Relaxed surfaces of NbCrC (P4/nmm)

Miller indices refer to the conventional cell with roughly a = 3.1 Å, c = 7.2 Å. A slab's termination, or an adsorbate's site, needn't be the most stable one. Unless it was free, the lattice is the bulk crystal's, which may come from another functional.

A (001) slab with C2Nb2 beyond the crystal's formula (6 C, 4 Cr and 6 Nb atoms, net moment 0.1 μB), relaxed in r2SCAN:
16
Lattice="3.1374 0 0 0 3.1374 0 0 0 31.6853" pbc="T T F"
C 0.784 0.784 7.333
Nb 2.353 2.353 7.458
C 2.353 2.353 9.521
Nb 0.784 0.784 9.576
Cr 2.353 2.353 11.552
Cr 0.784 0.784 12.748
C 0.784 0.784 14.756
Nb 2.353 2.353 14.767
Nb 0.784 0.784 16.919
C 2.353 2.353 16.929
Cr 2.353 2.353 18.938
Cr 0.784 0.784 20.134
Nb 2.353 2.353 22.109
C 0.784 0.784 22.164
Nb 0.784 0.784 24.228
C 2.353 2.353 24.353

A (001) slab (4 C, 4 Cr and 4 Nb atoms, net moment 0.5 μB), relaxed in r2SCAN:
12
Lattice="3.1374 0 0 0 3.1374 0 0 0 27.3628" pbc="T T F"
C 2.353 2.353 7.346
Nb 0.784 0.784 7.583
Cr 2.353 2.353 9.428
Cr 0.784 0.784 10.596
C 0.784 0.784 12.593
Nb 2.353 2.353 12.602
Nb 0.784 0.784 14.76
C 2.353 2.353 14.77
Cr 2.353 2.353 16.766
Cr 0.784 0.784 17.935
Nb 2.353 2.353 19.78
C 0.784 0.784 20.017
